Relaxed structures from a DFT study of Co at the Σ7 (0001) twist grain boundary in hcp Ru

They can include metastable forms and reference structures, such as a clean host or a free molecule. Learned potentials proposed many of the starting structures, and made any amorphous part.

A periodic cell (CoRu251, net moment 1.8 μB), relaxed in r2SCAN with the first 42 atoms held:
252
Lattice="12.3917 0 0 -6.1959 10.7316 0 0 0 25.8435" pbc="T T T"
Ru 8.261 0 1.094
Ru 2.065 3.577 1.094
Ru -4.131 7.154 1.094
Ru 5.596 0.525 1.155
Ru 2.943 1.006 1.155
Ru 0.365 1.547 1.186
Ru 10.049 2.046 1.155
Ru 7.354 2.487 1.186
Ru 4.674 3.119 1.186
Ru -0.6 4.102 1.155
Ru 9.139 4.584 1.155
Ru 6.561 5.124 1.186
Ru 3.853 5.623 1.155
Ru 1.158 6.065 1.186
Ru -1.523 6.697 1.186
Ru 5.596 7.679 1.155
Ru 2.943 8.161 1.155
Ru 0.365 8.702 1.186
Ru -2.343 9.2 1.155
Ru -5.039 9.642 1.186
Ru 4.674 10.274 1.186
Ru 4.131 0 24.749
Ru 6.796 0.525 24.688
Ru 9.449 1.006 24.688
Ru -0.365 1.547 24.658
Ru 2.343 2.046 24.688
Ru 5.038 2.487 24.658
Ru 7.718 3.119 24.658
Ru -2.065 3.577 24.749
Ru 0.6 4.102 24.688
Ru 3.253 4.584 24.688
Ru 5.831 5.124 24.658
Ru 8.539 5.623 24.688
Ru -1.158 6.065 24.658
Ru 1.522 6.697 24.658
Ru 4.131 7.154 24.749
Ru 6.796 7.679 24.688
Ru -2.943 8.161 24.688
Ru -0.365 8.702 24.658
Ru 2.343 9.2 24.688
Ru 5.038 9.642 24.658
Ru -4.674 10.274 24.658
Ru 4.131 0 3.3
Ru 1.487 0.495 3.256
Ru 11.221 1.04 3.256
Ru 8.565 1.528 3.257
Ru 5.882 2.044 3.256
Ru 3.237 2.552 3.257
Ru 0.592 3.076 3.255
Ru -2.065 3.578 3.3
Ru 7.683 4.072 3.256
Ru 5.026 4.617 3.256
Ru 2.369 5.105 3.255
Ru -0.314 5.621 3.261
Ru -2.959 6.128 3.256
Ru 6.788 6.653 3.257
Ru 4.132 7.155 3.3
Ru 1.486 7.649 3.254
Ru -1.17 8.194 3.254
Ru -3.827 8.682 3.258
Ru 5.882 9.198 3.256
Ru 3.237 9.706 3.257
Ru 0.592 10.23 3.258
Ru 8.264 0 5.366
Ru 5.607 0.508 5.383
Ru 2.956 1.022 5.382
Ru 0.305 1.532 5.393
Ru 10.033 2.046 5.382
Ru 7.377 2.549 5.394
Ru 4.72 3.073 5.394
Ru 2.068 3.577 5.37
Ru -0.588 4.086 5.381
Ru 9.152 4.6 5.389
Ru 6.501 5.111 5.394
Ru 3.838 5.623 5.381
Ru 1.179 6.125 5.392
Ru -1.476 6.65 5.394
Ru -4.128 7.154 5.365
Ru 5.609 7.664 5.382
Ru 2.956 8.177 5.382
Ru 0.304 8.687 5.399
Ru -2.359 9.2 5.382
Ru -5.016 9.704 5.394
Ru 4.72 10.226 5.392
Ru 1.483 0.506 7.532
Ru 11.218 1.027 7.533
Ru 8.561 1.531 7.543
Ru 5.897 2.044 7.53
Ru 3.246 2.557 7.544
Ru 0.592 3.068 7.54
Ru 7.68 4.083 7.535
Ru 5.021 4.606 7.533
Ru 2.366 5.11 7.541
Ru -0.301 5.622 7.536
Ru -2.949 6.133 7.541
Ru 6.791 6.645 7.545
Ru 1.482 7.66 7.526
Ru -1.176 8.181 7.532
Ru -3.831 8.684 7.547
Ru 5.897 9.199 7.533
Ru 3.246 9.709 7.544
Ru 0.594 10.221 7.545
Ru -2.063 3.577 7.558
Ru 4.134 7.157 7.561
Ru -2.062 10.729 7.561
Ru 8.266 0.001 9.626
Ru 2.067 3.579 9.625
Ru -4.124 7.153 9.627
Ru 5.61 0.502 9.666
Ru 2.968 1.026 9.666
Ru 0.32 1.537 9.667
Ru 10.032 2.05 9.667
Ru 7.373 2.538 9.668
Ru 4.716 3.084 9.668
Ru -0.581 4.092 9.663
Ru 9.165 4.606 9.673
Ru 6.514 5.109 9.671
Ru 3.832 5.63 9.666
Ru 1.165 6.109 9.653
Ru -1.467 6.649 9.679
Ru 5.613 7.653 9.669
Ru 2.963 8.18 9.667
Ru 0.321 8.683 9.671
Ru -2.363 9.201 9.671
Ru -5.02 9.695 9.672
Ru 4.713 10.235 9.671
Ru 1.525 0.475 11.733
Ru 11.246 1.09 11.737
Ru 5.838 2.032 11.736
Ru 7.727 4.03 11.74
Ru 5.027 4.671 11.737
Co -0.357 5.604 11.719
Ru 1.516 7.594 11.737
Ru -1.149 8.243 11.745
Ru 5.836 9.183 11.739
Ru 8.561 1.545 11.765
Ru 3.262 2.579 11.767
Ru 0.608 3.053 11.774
Ru 10.326 3.574 11.834
Ru 2.326 5.109 11.766
Ru -2.932 6.146 11.777
Ru 6.818 6.623 11.772
Ru 4.133 7.163 11.831
Ru -3.851 8.687 11.771
Ru 3.251 9.711 11.767
Ru 0.6 10.208 11.768
Ru -2.049 10.716 11.828
Ru 8.257 0 14.012
Ru 2.068 3.576 14.007
Ru 8.26 7.153 14.019
Ru 10.864 0.458 14.107
Ru 1.153 1.084 14.112
Ru 3.846 1.529 14.075
Ru 6.555 2.03 14.109
Ru 9.135 2.573 14.081
Ru -0.608 3.05 14.069
Ru 4.67 4.033 14.107
Ru 7.344 4.668 14.106
Ru -2.351 5.111 14.08
Ru 0.35 5.608 14.06
Ru 2.94 6.146 14.069
Ru 5.592 6.629 14.076
Ru -1.533 7.605 14.1
Ru 1.151 8.246 14.102
Ru 3.85 8.687 14.079
Ru 6.557 9.186 14.111
Ru -3.26 9.729 14.079
Ru -0.602 10.206 14.078
Ru 4.127 0 16.22
Ru 6.785 0.501 16.178
Ru 9.428 1.026 16.178
Ru -0.319 1.537 16.174
Ru 2.364 2.052 16.176
Ru 5.021 2.537 16.175
Ru 7.677 3.083 16.177
Ru 10.324 3.577 16.22
Ru 0.586 4.084 16.162
Ru 3.232 4.604 16.174
Ru 5.877 5.111 16.177
Ru 8.56 5.627 16.178
Ru -1.173 6.113 16.166
Ru 1.474 6.654 16.154
Ru 4.126 7.154 16.217
Ru 6.783 7.655 16.179
Ru -2.962 8.181 16.177
Ru -0.319 8.688 16.174
Ru 2.364 9.204 16.173
Ru 5.021 9.694 16.177
Ru -4.714 10.237 16.18
Ru 10.91 0.506 18.313
Ru 1.173 1.028 18.314
Ru 3.83 1.531 18.302
Ru 6.494 2.043 18.313
Ru 9.145 2.554 18.302
Ru -0.592 3.069 18.299
Ru 2.059 3.579 18.28
Ru 4.712 4.082 18.312
Ru 7.369 4.605 18.314
Ru -2.364 5.109 18.301
Ru 0.297 5.62 18.308
Ru 2.946 6.132 18.297
Ru 5.6 6.645 18.302
Ru 8.257 7.154 18.285
Ru -1.482 7.657 18.31
Ru 1.174 8.178 18.307
Ru 3.83 8.685 18.301
Ru 6.493 9.198 18.314
Ru -3.246 9.708 18.303
Ru -0.595 10.222 18.302
Ru 2.062 10.73 18.284
Ru -1.178 6.127 20.449
Ru 1.476 6.649 20.448
Ru -0.304 8.687 20.45
Ru 4.129 0 20.479
Ru 6.785 0.509 20.462
Ru 9.437 1.023 20.462
Ru -0.304 1.534 20.45
Ru 2.36 2.047 20.461
Ru 5.017 2.55 20.45
Ru 7.673 3.072 20.451
Ru 10.324 3.577 20.478
Ru 0.589 4.087 20.461
Ru 3.24 4.6 20.46
Ru 5.892 5.111 20.451
Ru 8.556 5.623 20.462
Ru 4.127 7.154 20.478
Ru 6.785 7.663 20.462
Ru -2.954 8.177 20.462
Ru 2.359 9.2 20.46
Ru 5.016 9.704 20.451
Ru -4.719 10.226 20.451
Ru 8.259 -0.001 22.545
Ru 2.063 3.577 22.544
Ru 8.259 7.154 22.545
Ru 10.905 0.494 22.588
Ru 1.169 1.039 22.588
Ru 3.825 1.526 22.587
Ru 6.508 2.043 22.588
Ru 9.154 2.551 22.587
Ru -0.593 3.076 22.587
Ru 4.708 4.071 22.588
Ru 7.365 4.616 22.589
Ru -2.37 5.104 22.587
Ru 0.313 5.62 22.588
Ru 2.957 6.128 22.586
Ru 5.603 6.653 22.587
Ru -1.487 7.648 22.588
Ru 1.169 8.193 22.588
Ru 3.825 8.681 22.586
Ru 6.509 9.197 22.588
Ru -3.238 9.705 22.587
Ru -0.593 10.23 22.587

A periodic cell (CoRu251, net moment 1.9 μB), relaxed in r2SCAN with the first 42 atoms held:
252
Lattice="12.3917 0 0 -6.1959 10.7316 0 0 0 25.8435" pbc="T T T"
Ru 8.261 0 1.094
Ru 2.065 3.577 1.094
Ru -4.131 7.154 1.094
Ru 5.596 0.525 1.155
Ru 2.943 1.006 1.155
Ru 0.365 1.547 1.186
Ru 10.049 2.046 1.155
Ru 7.354 2.487 1.186
Ru 4.674 3.119 1.186
Ru -0.6 4.102 1.155
Ru 9.139 4.584 1.155
Ru 6.561 5.124 1.186
Ru 3.853 5.623 1.155
Ru 1.158 6.065 1.186
Ru -1.523 6.697 1.186
Ru 5.596 7.679 1.155
Ru 2.943 8.161 1.155
Ru 0.365 8.702 1.186
Ru -2.343 9.2 1.155
Ru -5.039 9.642 1.186
Ru 4.674 10.274 1.186
Ru 4.131 0 24.749
Ru 6.796 0.525 24.688
Ru 9.449 1.006 24.688
Ru -0.365 1.547 24.658
Ru 2.343 2.046 24.688
Ru 5.038 2.487 24.658
Ru 7.718 3.119 24.658
Ru -2.065 3.577 24.749
Ru 0.6 4.102 24.688
Ru 3.253 4.584 24.688
Ru 5.831 5.124 24.658
Ru 8.539 5.623 24.688
Ru -1.158 6.065 24.658
Ru 1.522 6.697 24.658
Ru 4.131 7.154 24.749
Ru 6.796 7.679 24.688
Ru -2.943 8.161 24.688
Ru -0.365 8.702 24.658
Ru 2.343 9.2 24.688
Ru 5.038 9.642 24.658
Ru -4.674 10.274 24.658
Ru 4.128 0.002 3.301
Ru 1.484 0.495 3.254
Ru 11.219 1.04 3.255
Ru 8.563 1.528 3.258
Ru 5.879 2.044 3.256
Ru 3.234 2.552 3.256
Ru 0.59 3.076 3.263
Ru -2.067 3.578 3.299
Ru 7.68 4.072 3.256
Ru 5.023 4.617 3.256
Ru 2.366 5.105 3.256
Ru -0.316 5.622 3.255
Ru -2.961 6.13 3.257
Ru 6.785 6.654 3.257
Ru 4.128 7.155 3.3
Ru 1.484 7.649 3.256
Ru -1.173 8.195 3.256
Ru -3.83 8.682 3.258
Ru 5.879 9.198 3.256
Ru 3.234 9.707 3.257
Ru 0.589 10.231 3.258
Ru 8.26 0.001 5.367
Ru 5.603 0.51 5.383
Ru 2.951 1.023 5.388
Ru 0.301 1.534 5.391
Ru 10.028 2.048 5.389
Ru 7.371 2.55 5.394
Ru 4.715 3.073 5.394
Ru 2.064 3.579 5.367
Ru -0.592 4.088 5.382
Ru 9.147 4.601 5.381
Ru 6.495 5.111 5.394
Ru 3.831 5.624 5.382
Ru 1.175 6.127 5.399
Ru -1.48 6.65 5.393
Ru 8.259 7.155 5.365
Ru 5.603 7.664 5.382
Ru 2.951 8.177 5.383
Ru 0.3 8.688 5.395
Ru -2.364 9.201 5.382
Ru -5.021 9.704 5.394
Ru 4.715 10.227 5.393
Ru 1.472 0.508 7.532
Ru 11.21 1.03 7.527
Ru 8.554 1.534 7.545
Ru 5.888 2.046 7.532
Ru 3.238 2.559 7.542
Ru 0.586 3.069 7.547
Ru 7.67 4.084 7.531
Ru 5.013 4.607 7.534
Ru 2.358 5.107 7.546
Ru -0.307 5.621 7.535
Ru -2.958 6.135 7.543
Ru 6.782 6.647 7.543
Ru 1.474 7.659 7.535
Ru -1.181 8.183 7.532
Ru -3.838 8.689 7.543
Ru 5.889 9.2 7.534
Ru 3.24 9.712 7.544
Ru 0.587 10.224 7.543
Ru 4.126 0.002 7.561
Ru 10.322 3.58 7.556
Ru 4.124 7.156 7.561
Ru 8.258 0.002 9.624
Ru 2.044 3.571 9.634
Ru 8.256 7.16 9.624
Ru 5.601 0.503 9.668
Ru 2.953 1.028 9.67
Ru 0.316 1.549 9.665
Ru 10.023 2.053 9.671
Ru 7.36 2.539 9.67
Ru 4.705 3.085 9.671
Ru -0.587 4.071 9.668
Ru 9.151 4.607 9.663
Ru 6.508 5.111 9.67
Ru 3.822 5.628 9.667
Ru 1.164 6.113 9.671
Ru -1.491 6.662 9.67
Ru 5.598 7.656 9.668
Ru 2.958 8.186 9.671
Ru 0.312 8.689 9.669
Ru -2.37 9.205 9.668
Ru -5.031 9.695 9.665
Ru 4.711 10.245 9.67
Ru 1.518 0.46 11.742
Ru 11.25 1.123 11.749
Ru 5.812 2.032 11.742
Ru 7.73 4.036 11.737
Ru 5.032 4.673 11.739
Ru -0.377 5.601 11.742
Ru 1.516 7.612 11.739
Ru -1.157 8.232 11.737
Ru 5.829 9.188 11.738
Ru 4.128 0.003 11.83
Ru 8.528 1.53 11.768
Ru 3.245 2.568 11.77
Co 0.624 3.071 11.773
Ru 10.316 3.582 11.821
Ru 2.334 5.103 11.769
Ru -2.952 6.15 11.764
Ru 6.792 6.631 11.766
Ru 4.117 7.144 11.828
Ru -3.866 8.7 11.768
Ru 3.263 9.747 11.767
Ru 0.597 10.208 11.768
Ru -0.59 3.054 14.039
Ru 2.068 3.584 14.016
Ru -4.128 7.155 14.015
Ru 2.07 10.728 14.015
Ru 10.872 0.453 14.104
Ru 1.162 1.082 14.095
Ru 3.859 1.53 14.078
Ru 6.57 2.027 14.107
Ru 9.144 2.57 14.072
Ru 4.682 4.03 14.105
Ru 7.355 4.666 14.106
Ru -2.337 5.11 14.071
Ru 0.375 5.607 14.101
Ru 2.946 6.143 14.078
Ru 5.598 6.627 14.076
Ru -1.517 7.613 14.11
Ru 1.159 8.243 14.109
Ru 3.856 8.685 14.076
Ru 6.565 9.18 14.107
Ru -3.245 9.721 14.078
Ru -0.597 10.203 14.08
Ru 6.792 0.5 16.178
Ru 9.437 1.024 16.175
Ru -0.308 1.534 16.167
Ru 2.371 2.047 16.175
Ru 5.032 2.536 16.177
Ru 7.687 3.082 16.174
Ru -2.051 3.573 16.201
Ru 0.596 4.073 16.167
Ru 3.24 4.597 16.171
Ru 5.885 5.11 16.176
Ru 8.569 5.625 16.173
Ru -1.166 6.114 16.176
Ru 1.49 6.659 16.176
Ru 4.135 7.152 16.218
Ru 6.791 7.652 16.178
Ru -2.955 8.178 16.178
Ru -0.31 8.687 16.178
Ru 2.374 9.203 16.178
Ru 5.029 9.69 16.175
Ru -4.707 10.238 16.172
Ru -2.06 10.73 16.221
Ru 10.918 0.505 18.31
Ru 1.179 1.026 18.31
Ru 3.836 1.531 18.301
Ru 6.501 2.042 18.313
Ru 9.154 2.555 18.298
Ru -0.588 3.066 18.297
Ru 2.067 3.575 18.283
Ru 4.719 4.081 18.313
Ru 7.376 4.603 18.312
Ru -2.359 5.104 18.295
Ru 0.305 5.617 18.307
Ru 2.956 6.129 18.299
Ru 5.607 6.643 18.302
Ru -4.127 7.152 18.284
Ru -1.476 7.657 18.313
Ru 1.18 8.18 18.314
Ru 3.837 8.683 18.302
Ru 6.501 9.196 18.312
Ru -3.24 9.707 18.301
Ru -0.588 10.22 18.303
Ru 2.069 10.73 18.284
Ru 7.678 3.071 20.45
Ru -1.174 6.125 20.45
Ru 5.021 9.703 20.45
Ru -4.715 10.226 20.45
Ru 4.132 -0.001 20.479
Ru 6.789 0.508 20.462
Ru 9.441 1.022 20.46
Ru -0.3 1.533 20.45
Ru 2.364 2.045 20.461
Ru 5.021 2.549 20.451
Ru -2.062 3.576 20.476
Ru 0.593 4.085 20.46
Ru 3.245 4.599 20.462
Ru 5.897 5.109 20.45
Ru 8.561 5.622 20.461
Ru 1.481 6.647 20.451
Ru 4.132 7.153 20.478
Ru 6.789 7.662 20.461
Ru -2.951 8.176 20.462
Ru -0.299 8.686 20.451
Ru 2.364 9.2 20.462
Ru 8.262 -0.001 22.545
Ru 2.065 3.576 22.546
Ru -4.13 7.153 22.545
Ru 10.906 0.494 22.588
Ru 1.171 1.038 22.588
Ru 3.828 1.526 22.586
Ru 6.511 2.042 22.588
Ru 9.156 2.55 22.587
Ru -0.591 3.075 22.587
Ru 4.71 4.071 22.588
Ru 7.367 4.615 22.588
Ru -2.368 5.103 22.586
Ru 0.315 5.619 22.588
Ru 2.96 6.128 22.587
Ru 5.605 6.652 22.587
Ru -1.485 7.648 22.588
Ru 1.171 8.193 22.589
Ru 3.828 8.68 22.587
Ru 6.511 9.197 22.588
Ru -3.236 9.705 22.587
Ru -0.591 10.229 22.587

A periodic cell (CoRu251, net moment 1.6 μB), relaxed in r2SCAN with the first 42 atoms held:
252
Lattice="12.3917 0 0 -6.1959 10.7316 0 0 0 25.8435" pbc="T T T"
Ru 8.261 0 1.094
Ru 2.065 3.577 1.094
Ru -4.131 7.154 1.094
Ru 5.596 0.525 1.155
Ru 2.943 1.006 1.155
Ru 0.365 1.547 1.186
Ru 10.049 2.046 1.155
Ru 7.354 2.487 1.186
Ru 4.674 3.119 1.186
Ru -0.6 4.102 1.155
Ru 9.139 4.584 1.155
Ru 6.561 5.124 1.186
Ru 3.853 5.623 1.155
Ru 1.158 6.065 1.186
Ru -1.523 6.697 1.186
Ru 5.596 7.679 1.155
Ru 2.943 8.161 1.155
Ru 0.365 8.702 1.186
Ru -2.343 9.2 1.155
Ru -5.039 9.642 1.186
Ru 4.674 10.274 1.186
Ru 4.131 0 24.749
Ru 6.796 0.525 24.688
Ru 9.449 1.006 24.688
Ru -0.365 1.547 24.658
Ru 2.343 2.046 24.688
Ru 5.038 2.487 24.658
Ru 7.718 3.119 24.658
Ru -2.065 3.577 24.749
Ru 0.6 4.102 24.688
Ru 3.253 4.584 24.688
Ru 5.831 5.124 24.658
Ru 8.539 5.623 24.688
Ru -1.158 6.065 24.658
Ru 1.522 6.697 24.658
Ru 4.131 7.154 24.749
Ru 6.796 7.679 24.688
Ru -2.943 8.161 24.688
Ru -0.365 8.702 24.658
Ru 2.343 9.2 24.688
Ru 5.038 9.642 24.658
Ru -4.674 10.274 24.658
Ru 4.129 0.001 3.3
Ru 1.484 0.495 3.261
Ru 11.221 1.04 3.256
Ru 8.563 1.527 3.257
Ru 5.88 2.044 3.256
Ru 3.235 2.552 3.256
Ru 0.592 3.076 3.257
Ru -2.065 3.578 3.3
Ru 7.681 4.072 3.255
Ru 5.024 4.616 3.261
Ru 2.367 5.104 3.257
Ru -0.315 5.622 3.261
Ru -2.96 6.129 3.257
Ru 6.786 6.653 3.257
Ru 4.13 7.154 3.3
Ru 1.485 7.649 3.255
Ru -1.172 8.195 3.256
Ru -3.829 8.682 3.257
Ru 5.88 9.198 3.256
Ru 3.235 9.706 3.256
Ru 0.591 10.231 3.257
Ru 8.261 0 5.365
Ru 5.605 0.509 5.383
Ru 2.954 1.024 5.383
Ru 0.3 1.536 5.395
Ru 10.03 2.046 5.383
Ru 7.371 2.55 5.393
Ru 4.715 3.069 5.394
Ru 2.065 3.577 5.373
Ru -0.59 4.084 5.383
Ru 9.15 4.6 5.381
Ru 6.497 5.11 5.395
Ru 3.832 5.624 5.383
Ru 1.18 6.127 5.394
Ru -1.478 6.649 5.395
Ru -4.131 7.154 5.364
Ru 5.604 7.662 5.381
Ru 2.952 8.177 5.383
Ru 0.302 8.686 5.393
Ru -2.363 9.202 5.381
Ru -5.019 9.704 5.395
Ru 4.718 10.228 5.393
Ru 1.476 0.506 7.534
Ru 11.213 1.03 7.532
Ru 8.552 1.534 7.543
Ru 5.891 2.043 7.532
Ru 3.227 2.568 7.541
Ru 0.608 3.075 7.54
Ru 7.676 4.083 7.531
Ru 5.018 4.604 7.534
Ru 2.356 5.089 7.54
Ru -0.302 5.623 7.534
Ru -2.955 6.133 7.541
Ru 6.786 6.646 7.541
Ru 1.479 7.659 7.532
Ru -1.18 8.185 7.531
Ru -3.836 8.685 7.541
Ru 5.891 9.196 7.531
Ru 3.245 9.712 7.543
Ru 0.59 10.219 7.543
Ru 4.129 0.003 7.559
Ru -2.065 3.576 7.559
Ru 4.127 7.154 7.559
Ru 8.26 0 9.623
Co 2.064 3.578 9.618
Ru -4.132 7.154 9.623
Ru 5.604 0.501 9.666
Ru 2.951 1.038 9.664
Ru 0.323 1.546 9.666
Ru 10.022 2.05 9.665
Ru 7.355 2.54 9.667
Ru 4.694 3.085 9.666
Ru -0.578 4.08 9.664
Ru 9.166 4.602 9.665
Ru 6.512 5.11 9.667
Ru 3.82 5.614 9.663
Ru 1.175 6.1 9.666
Ru -1.487 6.662 9.667
Ru 5.597 7.646 9.666
Ru 2.959 8.181 9.666
Ru 0.316 8.678 9.668
Ru -2.374 9.215 9.665
Ru -5.028 9.69 9.666
Ru 4.717 10.245 9.668
Ru 1.52 0.454 11.733
Ru 11.237 1.095 11.736
Ru 5.822 2.033 11.736
Ru 7.721 4.036 11.734
Ru 5.04 4.668 11.733
Ru -0.37 5.611 11.734
Ru 1.523 7.605 11.736
Ru -1.163 8.247 11.734
Ru 5.828 9.181 11.735
Ru 4.129 0 11.824
Ru 8.53 1.532 11.764
Ru 3.228 2.582 11.756
Ru 0.62 3.067 11.756
Ru -2.067 3.578 11.824
Ru 2.343 5.083 11.756
Ru -2.943 6.151 11.766
Ru 6.796 6.627 11.767
Ru 4.129 7.154 11.824
Ru -3.858 8.686 11.767
Ru 3.255 9.732 11.764
Ru 0.602 10.2 11.764
Ru 8.262 0 14.014
Ru 2.066 3.577 14.019
Ru -4.13 7.154 14.015
Ru 10.87 0.454 14.105
Ru 1.159 1.085 14.105
Ru 3.854 1.539 14.056
Ru 6.565 2.03 14.104
Ru 9.14 2.57 14.074
Ru -0.592 3.046 14.057
Ru 4.677 4.038 14.106
Ru 7.353 4.665 14.106
Ru -2.342 5.107 14.076
Ru 0.363 5.607 14.105
Ru 2.937 6.143 14.057
Ru 5.596 6.629 14.076
Ru -1.52 7.611 14.106
Ru 1.156 8.245 14.105
Ru 3.855 8.685 14.074
Ru 6.562 9.184 14.105
Ru -3.251 9.724 14.076
Ru -0.6 10.204 14.074
Ru 4.133 0.001 16.215
Ru 6.788 0.501 16.175
Ru 9.434 1.026 16.174
Ru -0.313 1.534 16.172
Ru 2.372 2.05 16.173
Ru 5.026 2.537 16.171
Ru 7.683 3.082 16.174
Ru -2.063 3.576 16.215
Ru 0.592 4.076 16.173
Ru 3.236 4.605 16.173
Ru 5.882 5.112 16.174
Ru 8.566 5.627 16.176
Ru -1.17 6.114 16.173
Ru 1.487 6.659 16.171
Ru 4.13 7.154 16.215
Ru 6.788 7.655 16.176
Ru -2.958 8.18 16.176
Ru -0.313 8.688 16.175
Ru 2.37 9.204 16.174
Ru 5.026 9.692 16.174
Ru -4.708 10.237 16.173
Ru 8.262 -0.001 18.282
Ru 10.914 0.505 18.311
Ru 1.178 1.027 18.311
Ru 3.835 1.531 18.299
Ru 6.497 2.043 18.311
Ru 9.15 2.554 18.3
Ru -0.591 3.067 18.299
Ru 2.066 3.577 18.283
Ru 4.717 4.082 18.311
Ru 7.373 4.604 18.311
Ru -2.361 5.107 18.301
Ru 0.302 5.62 18.311
Ru 2.953 6.131 18.298
Ru 5.604 6.645 18.301
Ru -4.13 7.154 18.284
Ru -1.479 7.659 18.311
Ru 1.178 8.181 18.312
Ru 3.834 8.684 18.3
Ru 6.498 9.197 18.311
Ru -3.242 9.709 18.3
Ru -0.591 10.222 18.3
Ru 5.895 5.11 20.449
Ru -1.176 6.126 20.449
Ru -4.716 10.226 20.449
Ru 4.131 0 20.478
Ru 6.788 0.509 20.46
Ru 9.439 1.023 20.461
Ru -0.301 1.533 20.45
Ru 2.363 2.046 20.461
Ru 5.019 2.55 20.45
Ru 7.675 3.071 20.45
Ru -2.065 3.576 20.478
Ru 0.592 4.086 20.46
Ru 3.243 4.6 20.461
Ru 8.559 5.623 20.461
Ru 1.479 6.649 20.45
Ru 4.131 7.154 20.478
Ru 6.788 7.663 20.461
Ru -2.952 8.177 20.462
Ru -0.301 8.688 20.45
Ru 2.362 9.2 20.46
Ru 5.019 9.704 20.45
Ru 8.261 -0.001 22.544
Ru 2.065 3.576 22.545
Ru -4.131 7.154 22.545
Ru 10.906 0.494 22.588
Ru 1.171 1.039 22.588
Ru 3.827 1.526 22.586
Ru 6.51 2.043 22.588
Ru 9.155 2.55 22.587
Ru -0.592 3.075 22.586
Ru 4.71 4.071 22.588
Ru 7.366 4.616 22.588
Ru -2.369 5.103 22.587
Ru 0.314 5.62 22.588
Ru 2.959 6.128 22.586
Ru 5.604 6.652 22.587
Ru -1.486 7.648 22.588
Ru 1.17 8.193 22.588
Ru 3.827 8.681 22.587
Ru 6.51 9.197 22.588
Ru -3.237 9.705 22.587
Ru -0.592 10.23 22.586
